Relaxed crystal structures

Sc2GeTe4 (C2/m), relaxed in HSE06:
{"group": "C2/m", "cell": {"a": 14.2, "b": 4.155, "c": 7.176, "beta": 100.07}, "sites": [["Ge", "2a", 0, 0, 0], ["Sc", "4i", 0.2516, 0, 0.7453], ["Te", "4i", 0.1305, 0, 0.3712], ["Te", "4i", 0.3729, 0, 0.1195]]}

MgSc2Te4 (C2/m), relaxed in HSE06:
{"group": "C2/m", "cell": {"a": 14.135, "b": 4.148, "c": 7.188, "beta": 101.32}, "sites": [["Mg", "2a", 0, 0, 0], ["Sc", "4i", 0.2474, 0, 0.7453], ["Te", "4i", 0.1315, 0, 0.3652], ["Te", "4i", 0.3744, 0, 0.123]]}
